Relaxed point defects in LiInO2 (R-3m)

Each is one defect in a periodic cell, named by the atoms that it adds and removes. Nearby atoms may have rearranged, and its site needn't be the most stable one. Unless it was free, the lattice is the bulk crystal's, which may come from another functional.

One interstitial H atom (HIn18Li18O36, charge +1), loosely relaxed in r2SCAN+rVV10:
73
Lattice="-9.5003 0 0 -4.7502 8.2275 0 -3.1668 3.6567 -9.909" pbc="T T T"
Li -7.942 11.865 -9.895
O -7.915 4.581 -8.655
O -12.672 7.362 -8.656
O -9.509 7.36 -8.663
O -6.328 7.356 -8.664
O -11.113 4.574 -8.601
O -4.732 4.572 -8.595
O -14.238 10.076 -8.643
O -11.098 10.08 -8.637
O -7.924 10.16 -8.556
In -9.491 5.526 -7.489
In -6.345 5.528 -7.479
In -12.669 5.562 -7.474
In -7.918 8.264 -7.476
In -11.034 2.759 -7.436
In -7.918 2.769 -7.427
In -4.803 2.759 -7.421
In -14.252 8.256 -7.434
In -11.084 8.255 -7.435
O -11.071 6.416 -6.255
O -7.918 6.443 -6.268
O -9.494 3.71 -6.24
O -6.341 3.713 -6.23
O -4.762 6.418 -6.25
O -12.667 9.168 -6.232
O -9.488 9.175 -6.234
O -6.344 9.178 -6.238
O -3.166 3.74 -6.133
H -3.165 4.12 -5.216
Li -10.683 4.665 -4.96
Li -5.145 4.682 -4.958
Li -12.668 7.326 -4.962
Li -9.47 7.356 -4.984
Li -6.357 7.358 -4.973
Li -7.915 4.583 -4.949
Li -7.907 9.846 -4.93
Li -14.226 10.014 -4.919
Li -11.111 10.014 -4.918
O -12.668 5.414 -3.766
O -11.064 2.718 -3.693
O -7.916 2.717 -3.673
O -4.768 2.72 -3.693
O -9.472 5.462 -3.692
O -6.357 5.467 -3.685
O -14.249 8.205 -3.685
O -11.088 8.208 -3.695
O -7.913 8.217 -3.692
In -9.494 3.63 -2.464
In -6.334 3.63 -2.464
In -3.165 3.628 -2.513
In -11.085 6.373 -2.527
In -7.916 6.393 -2.477
In -4.743 6.373 -2.504
In -12.665 9.116 -2.463
In -9.504 9.128 -2.481
In -6.324 9.126 -2.466
O -9.494 1.809 -1.26
O -6.331 1.805 -1.265
O -3.162 1.815 -1.281
O -11.087 4.563 -1.304
O -7.913 4.564 -1.276
O -4.737 4.561 -1.297
O -12.655 7.265 -1.305
O -9.507 7.295 -1.295
O -6.325 7.29 -1.281
Li -12.596 5.469 -0.061
Li -11.099 2.789 -0.032
Li -7.921 2.776 -0.023
Li -4.734 2.76 -0.044
Li -9.507 5.501 -0.012
Li -6.397 5.491 -0.032
Li -11.035 8.189 -0.035
Li -7.941 8.221 -0.017

One interstitial H atom (HIn18Li18O36, charge -1), loosely relaxed in r2SCAN+rVV10:
73
Lattice="-9.5003 0 0 -4.7502 8.2275 0 -3.1668 3.6567 -9.909" pbc="T T T"
Li -9.564 3.656 -9.88
Li -11.086 6.353 -9.898
Li -4.752 6.384 -9.897
Li -12.649 9.123 -9.905
Li -9.481 9.082 -9.905
Li -6.37 9.079 -9.908
Li -11.061 11.864 -9.895
O -7.925 9.795 -8.927
O -7.917 4.543 -8.678
O -11.067 4.639 -8.714
O -4.765 4.636 -8.716
O -9.513 7.282 -8.68
O -6.321 7.285 -8.683
O -12.668 7.313 -8.632
O -14.283 10.071 -8.621
O -11.057 10.065 -8.623
In -9.5 5.471 -7.489
In -6.333 5.472 -7.494
In -14.258 8.226 -7.454
In -11.075 8.222 -7.452
In -7.915 8.21 -7.481
In -15.982 10.955 -7.473
In -9.351 10.957 -7.492
In -12.667 5.449 -7.412
In -12.668 10.957 -7.446
O -9.502 3.65 -6.261
O -6.326 3.648 -6.268
O -11.042 6.416 -6.25
O -7.915 6.372 -6.276
O -4.789 6.418 -6.25
O -12.664 9.131 -6.236
O -9.503 9.081 -6.223
O -6.325 9.073 -6.216
O -3.176 4.177 -5.625
Li -5.104 4.607 -5.052
Li -3.19 1.837 -4.974
Li -10.736 4.608 -5.044
Li -7.917 4.556 -5
Li -12.67 7.391 -4.971
Li -9.494 7.37 -5.009
Li -6.318 7.363 -5.011
Li -11.016 10.049 -5.019
Li -14.302 10.066 -5.015
H -12.675 4.826 -4.857
O -11.063 2.715 -3.679
O -7.925 2.738 -3.701
O -4.763 2.695 -3.692
O -9.502 5.458 -3.69
O -6.332 5.461 -3.695
O -14.255 8.204 -3.679
O -11.075 8.209 -3.68
O -7.922 8.206 -3.691
O -12.665 5.574 -3.554
In -9.495 3.637 -2.471
In -6.34 3.625 -2.499
In -3.159 3.637 -2.524
In -7.913 6.379 -2.51
In -12.666 9.133 -2.508
In -9.497 9.124 -2.475
In -6.331 9.13 -2.489
In -11.062 6.406 -2.439
In -4.767 6.4 -2.424
O -9.489 1.815 -1.296
O -6.335 1.811 -1.298
O -3.164 1.82 -1.306
O -4.748 4.505 -1.343
O -11.076 4.551 -1.285
O -7.911 4.564 -1.294
O -12.657 7.34 -1.268
O -9.473 7.29 -1.277
O -6.357 7.311 -1.296
Li -4.753 2.762 -0.027
Li -14.214 8.218 0

One interstitial H atom (HIn18Li18O36, atomic moments summing to 0.8 μB), loosely relaxed in r2SCAN+rVV10:
73
Lattice="-9.5003 0 0 -4.7502 8.2275 0 -3.1668 3.6567 -9.909" pbc="T T T"
Li -7.933 6.43 -9.895
Li -6.359 9.18 -9.905
Li -7.902 11.846 -9.904
Li -14.286 11.866 -9.881
Li -11.065 11.858 -9.893
O -11.076 4.552 -8.651
O -4.759 4.557 -8.657
O -12.666 7.314 -8.706
O -9.489 7.31 -8.655
O -6.351 7.313 -8.657
O -11.081 10.07 -8.654
O -7.916 10.059 -8.663
O -7.924 4.568 -8.64
O -14.263 10.075 -8.65
In -12.667 5.506 -7.503
In -6.333 5.485 -7.452
In -14.232 8.219 -7.504
In -11.1 8.221 -7.497
In -11.087 2.744 -7.403
In -4.749 2.744 -7.418
In -9.504 5.486 -7.441
In -7.917 8.232 -7.421
In -12.666 10.97 -7.44
O -11.095 6.409 -6.266
O -4.74 6.408 -6.27
O -12.667 9.13 -6.266
H -7.9 10.065 -6.304
O -9.498 3.66 -6.235
O -6.332 3.662 -6.24
O -3.171 3.798 -6.236
O -7.915 6.403 -6.243
O -9.609 9.081 -6.24
O -6.214 9.071 -6.239
Li -11.125 4.621 -4.972
Li -7.918 4.574 -4.987
Li -4.719 4.623 -4.984
Li -12.669 7.315 -5.007
Li -9.552 7.333 -4.969
Li -6.277 7.322 -4.986
Li -14.228 9.997 -4.972
Li -11.098 10.001 -4.966
Li -3.188 1.824 -4.65
O -11.11 2.729 -3.669
O -7.92 2.733 -3.697
O -4.735 2.724 -3.662
O -12.669 5.484 -3.679
O -9.512 5.491 -3.699
O -6.329 5.49 -3.705
O -14.255 8.23 -3.679
O -11.082 8.232 -3.669
O -7.927 8.254 -3.664
In -7.92 0.916 -2.48
In -9.504 3.658 -2.506
In -6.335 3.661 -2.509
In -11.085 6.401 -2.482
In -7.917 6.401 -2.509
In -4.753 6.402 -2.492
In -4.758 0.911 -2.424
In -1.579 0.91 -2.448
In -3.169 3.667 -2.448
O -9.494 1.839 -1.284
O -6.347 1.845 -1.278
O -3.162 1.835 -1.258
O -11.076 4.578 -1.284
O -7.915 4.576 -1.31
O -4.762 4.581 -1.286
O -12.671 7.314 -1.283
O -9.496 7.297 -1.278
O -6.334 7.303 -1.286
Li -7.895 2.75 -0.047
Li -1.591 2.74 -0.028
Li -9.487 5.507 -0.048
Li -6.313 5.499 -0.027
